Relaxed structures: P63mc CdBr2(0001) [4H polytype] on F-43m BeTe(110)

10 cells of CdBr2(0001) on 6 of BeTe(110), with [1-100] along [1-1-2]; the film is strained by +0.0% and −2.0% in the plane and +1.5% along its normal. The learned potential PET-MAD placed the film on the substrate, for up to three pairs of terminations. DFT then relaxed up to 6 Å on each side of the interface, with the rest of the substrate held and the rest of the film rigid, and the same atoms of each slab alone.

The interface (60 Be, 80 Br, 40 Cd and 60 Te atoms), relaxed in r2SCAN+rVV10:
240
Lattice="3.9915 5.6448 0 -15.966 11.2897 0 0 0 57.6" pbc="T T F"
Te 0.005 1.301 6.812
Te -7.978 6.946 6.812
Te -3.986 6.946 6.812
Te 0.005 6.946 6.812
Te -11.969 12.591 6.812
Te -7.978 12.591 6.812
Be -1.99 2.413 7.453
Be -9.974 8.058 7.453
Be -5.982 8.058 7.453
Be -1.99 8.058 7.453
Be -13.965 13.702 7.453
Be -9.974 13.702 7.453
Be 0.002 0.013 8.893
Be -7.981 5.658 8.893
Be -3.989 5.658 8.893
Be 0.002 5.658 8.893
Be -11.972 11.303 8.893
Be -7.981 11.303 8.893
Te -5.985 4.237 8.976
Te -1.993 4.237 8.976
Te 1.998 4.237 8.976
Te -13.968 9.882 8.976
Te -9.976 9.882 8.976
Te -5.985 9.882 8.976
Te 0.002 1.399 10.94
Te -7.981 7.044 10.94
Te -3.989 7.044 10.94
Te 0.002 7.044 10.94
Te -11.972 12.689 10.94
Te -7.981 12.689 10.94
Be -1.994 2.812 10.966
Be -9.977 8.457 10.966
Be -5.985 8.457 10.966
Be -1.994 8.457 10.966
Be -13.968 14.102 10.966
Be -9.977 14.102 10.966
Be 0 0 12.937
Te -5.987 4.234 12.937
Te -1.996 4.234 12.937
Te 1.996 4.234 12.937
Be -7.983 5.645 12.937
Be -3.991 5.645 12.937
Be 0 5.645 12.937
Te -13.97 9.879 12.937
Te -9.979 9.879 12.937
Te -5.987 9.879 12.937
Be -11.974 11.29 12.937
Be -7.983 11.29 12.937
Te 0 1.411 14.932
Be -1.996 2.822 14.932
Be 1.996 2.822 14.932
Te -7.983 7.056 14.932
Te -3.991 7.056 14.932
Te 0 7.056 14.932
Be -9.979 8.467 14.932
Be -5.987 8.467 14.932
Be -1.996 8.467 14.932
Te -11.974 12.701 14.932
Te -7.983 12.701 14.932
Be -9.979 14.112 14.932
Be 0 0 16.928
Te -5.987 4.234 16.928
Te -1.996 4.234 16.928
Te 1.996 4.234 16.928
Be -7.983 5.645 16.928
Be -3.991 5.645 16.928
Be 0 5.645 16.928
Te -13.97 9.879 16.928
Te -9.979 9.879 16.928
Te -5.987 9.879 16.928
Be -11.974 11.29 16.928
Be -7.983 11.29 16.928
Te 0 1.411 18.924
Be -1.996 2.822 18.924
Be 1.996 2.822 18.924
Te -7.983 7.056 18.924
Te -3.991 7.056 18.924
Te 0 7.056 18.924
Be -9.979 8.467 18.924
Be -5.987 8.467 18.924
Be -1.996 8.467 18.924
Te -11.974 12.701 18.924
Te -7.983 12.701 18.924
Be -9.979 14.112 18.924
Te -1.997 4.222 20.93
Te 1.997 4.222 20.923
Be -3.993 5.637 20.898
Be 0.002 5.637 20.899
Te -9.983 9.863 20.927
Te -5.99 9.865 20.928
Te -1.999 9.865 20.919
Be -11.975 11.282 20.899
Be -7.986 11.281 20.898
Be -3.993 11.283 20.899
Te -9.982 15.511 20.927
Be -11.974 16.93 20.899
Te 0.001 1.425 22.894
Te -7.988 7.063 22.898
Te -3.997 7.057 22.899
Te 0.002 7.061 22.896
Be -1.998 8.465 22.939
Te -11.976 12.703 22.899
Te -7.993 12.705 22.895
Be -1.995 2.834 22.968
Be 2.001 2.832 22.953
Be -9.988 8.471 22.959
Be -5.991 8.476 22.965
Be -9.983 14.12 22.959
Be -3.988 5.244 24.43
Be 0.005 5.254 24.433
Be -11.982 10.893 24.435
Be -7.999 10.897 24.43
Be -3.995 10.896 24.427
Be -11.971 16.55 24.421
Te 2.008 4.128 25.03
Te -9.991 9.758 25.042
Te -5.998 9.783 25.043
Te -1.999 9.753 25.012
Te -9.989 15.414 25.041
Te -1.988 4.127 25.057
Br -12.004 12.918 28.441
Br -12.349 8.969 28.515
Br -15.626 11.246 28.479
Br -2.864 2.188 28.568
Br 0.712 3.897 28.569
Br -2.447 6.166 28.611
Br -9.16 6.715 28.566
Br -8.741 10.689 28.561
Br -6.001 4.485 28.707
Br -5.568 8.396 28.657
Cd -10.667 14.802 30.018
Cd 2.087 5.768 30.127
Cd -11.055 10.875 30.076
Cd -7.449 12.568 30.145
Cd -14.266 13.101 30.071
Cd -1.517 4.064 30.161
Cd -1.094 8.009 30.211
Cd -7.861 8.599 30.163
Cd -4.284 10.305 30.234
Cd -4.672 6.347 30.279
Br -13.339 11.031 31.636
Br -12.912 14.964 31.647
Br -0.549 1.972 31.704
Br -10.142 8.814 31.709
Br -9.763 12.757 31.665
Br -3.73 4.239 31.793
Br -0.155 5.928 31.754
Br -6.971 6.553 31.81
Br -3.34 8.221 31.822
Br -6.561 10.502 31.761
Br -2.841 2.165 34.899
Br 0.752 3.859 34.899
Br -6.034 4.423 34.899
Br -2.441 6.117 34.899
Br -9.227 6.681 34.899
Br -5.635 8.375 34.899
Br -12.42 8.939 34.899
Br -8.828 10.633 34.899
Br -15.613 11.197 34.899
Br -12.021 12.89 34.899
Cd -0.579 1.98 36.489
Cd -3.772 4.238 36.489
Cd -0.18 5.931 36.489
Cd -6.965 6.496 36.489
Cd -3.373 8.189 36.489
Cd -10.159 8.754 36.489
Cd -6.566 10.447 36.489
Cd -13.352 11.012 36.489
Cd -9.76 12.705 36.489
Cd -12.953 14.963 36.489
Br -1.51 4.051 38.084
Br 2.082 5.744 38.084
Br -4.704 6.308 38.084
Br -1.111 8.002 38.084
Br -7.897 8.566 38.084
Br -4.304 10.26 38.084
Br -11.09 10.824 38.084
Br -7.498 12.518 38.084
Br -14.283 13.082 38.084
Br -10.691 14.776 38.084
Br -2.836 2.175 41.319
Br 0.756 3.869 41.319
Br -6.03 4.433 41.319
Br -2.437 6.127 41.319
Br -9.223 6.691 41.319
Br -5.63 8.385 41.319
Br -12.416 8.949 41.319
Br -8.824 10.643 41.319
Br -15.609 11.207 41.319
Br -12.017 12.901 41.319
Cd -1.506 4.055 42.912
Cd 2.086 5.749 42.912
Cd -4.7 6.313 42.912
Cd -1.107 8.007 42.912
Cd -7.893 8.571 42.912
Cd -4.3 10.265 42.912
Cd -11.086 10.829 42.912
Cd -7.494 12.523 42.912
Cd -14.279 13.087 42.912
Cd -10.687 14.78 42.912
Br -0.576 1.986 44.502
Br -3.77 4.244 44.502
Br -0.177 5.937 44.502
Br -6.963 6.502 44.502
Br -3.37 8.195 44.502
Br -10.156 8.759 44.502
Br -6.564 10.453 44.502
Br -13.349 11.018 44.502
Br -9.757 12.711 44.502
Br -12.95 14.969 44.502
Br -2.846 2.153 47.645
Br 0.747 3.847 47.645
Br -6.039 4.411 47.645
Br -2.446 6.105 47.645
Br -9.232 6.669 47.645
Br -5.64 8.363 47.645
Br -12.425 8.927 47.645
Br -8.833 10.62 47.645
Br -15.618 11.185 47.645
Br -12.026 12.878 47.645
Cd -0.583 1.968 49.225
Cd -3.776 4.226 49.225
Cd -0.184 5.919 49.225
Cd -6.969 6.484 49.225
Cd -3.377 8.177 49.225
Cd -10.162 8.742 49.225
Cd -6.57 10.435 49.225
Cd -13.356 11 49.225
Cd -9.763 12.693 49.225
Cd -12.957 14.951 49.225
Br -1.514 4.039 50.81
Br 2.078 5.732 50.81
Br -4.707 6.297 50.81
Br -1.115 7.99 50.81
Br -7.9 8.555 50.81
Br -4.308 10.248 50.81
Br -11.094 10.813 50.81
Br -7.501 12.506 50.81
Br -14.287 13.071 50.81
Br -10.694 14.764 50.81

The strained slab of P63mc CdBr2(0001) [4H polytype] alone (80 Br and 40 Cd atoms), relaxed in r2SCAN+rVV10:
120
Lattice="3.9915 5.6448 0 -15.966 11.2897 0 0 0 35.84" pbc="T T F"
Br -2.827 2.181 6.798
Br 0.765 3.875 6.798
Br -6.02 4.439 6.798
Br -2.428 6.133 6.798
Br -9.213 6.697 6.798
Br -5.621 8.391 6.798
Br -12.407 8.955 6.798
Br -8.814 10.649 6.798
Br -15.6 11.213 6.798
Br -12.007 12.906 6.798
Cd -1.496 4.062 8.383
Cd 2.096 5.755 8.383
Cd -4.69 6.32 8.383
Cd -1.097 8.013 8.383
Cd -7.883 8.578 8.383
Cd -4.29 10.271 8.383
Cd -11.076 10.836 8.383
Cd -7.484 12.529 8.383
Cd -14.269 13.094 8.383
Cd -10.677 14.787 8.383
Br -0.566 1.99 9.962
Br -3.759 4.247 9.962
Br -0.167 5.941 9.962
Br -6.952 6.505 9.962
Br -3.36 8.199 9.962
Br -10.146 8.763 9.962
Br -6.553 10.457 9.962
Br -13.339 11.021 9.962
Br -9.746 12.715 9.962
Br -12.939 14.973 9.962
Br -2.842 2.164 13.131
Br 0.751 3.858 13.131
Br -6.035 4.422 13.131
Br -2.442 6.116 13.131
Br -9.228 6.68 13.131
Br -5.636 8.374 13.131
Br -12.421 8.938 13.131
Br -8.829 10.632 13.131
Br -15.614 11.196 13.131
Br -12.022 12.889 13.131
Cd -0.58 1.979 14.721
Cd -3.773 4.237 14.721
Cd -0.181 5.93 14.721
Cd -6.966 6.495 14.721
Cd -3.374 8.188 14.721
Cd -10.16 8.753 14.721
Cd -6.567 10.446 14.721
Cd -13.353 11.011 14.721
Cd -9.76 12.704 14.721
Cd -12.954 14.962 14.721
Br -1.511 4.05 16.315
Br 2.081 5.743 16.315
Br -4.704 6.307 16.315
Br -1.112 8.001 16.315
Br -7.898 8.565 16.315
Br -4.305 10.259 16.315
Br -11.091 10.823 16.315
Br -7.498 12.517 16.315
Br -14.284 13.081 16.315
Br -10.692 14.775 16.315
Br -2.837 2.174 19.551
Br 0.755 3.868 19.551
Br -6.03 4.432 19.551
Br -2.438 6.126 19.551
Br -9.224 6.69 19.551
Br -5.631 8.384 19.551
Br -12.417 8.948 19.551
Br -8.825 10.642 19.551
Br -15.61 11.206 19.551
Br -12.018 12.9 19.551
Cd -1.507 4.054 21.144
Cd 2.085 5.748 21.144
Cd -4.701 6.312 21.144
Cd -1.108 8.006 21.144
Cd -7.894 8.57 21.144
Cd -4.301 10.264 21.144
Cd -11.087 10.828 21.144
Cd -7.495 12.522 21.144
Cd -14.28 13.086 21.144
Cd -10.688 14.78 21.144
Br -0.577 1.985 22.734
Br -3.77 4.243 22.734
Br -0.178 5.936 22.734
Br -6.964 6.501 22.734
Br -3.371 8.194 22.734
Br -10.157 8.758 22.734
Br -6.565 10.452 22.734
Br -13.35 11.017 22.734
Br -9.758 12.71 22.734
Br -12.951 14.968 22.734
Br -2.847 2.152 25.877
Br 0.746 3.846 25.877
Br -6.04 4.41 25.877
Br -2.447 6.104 25.877
Br -9.233 6.668 25.877
Br -5.641 8.362 25.877
Br -12.426 8.926 25.877
Br -8.834 10.62 25.877
Br -15.619 11.184 25.877
Br -12.027 12.877 25.877
Cd -0.584 1.967 27.457
Cd -3.777 4.225 27.457
Cd -0.185 5.918 27.457
Cd -6.97 6.483 27.457
Cd -3.378 8.176 27.457
Cd -10.163 8.741 27.457
Cd -6.571 10.434 27.457
Cd -13.357 10.999 27.457
Cd -9.764 12.692 27.457
Cd -12.957 14.95 27.457
Br -1.515 4.038 29.042
Br 2.077 5.731 29.042
Br -4.708 6.296 29.042
Br -1.116 7.989 29.042
Br -7.901 8.554 29.042
Br -4.309 10.247 29.042
Br -11.095 10.812 29.042
Br -7.502 12.505 29.042
Br -14.288 13.07 29.042
Br -10.695 14.763 29.042
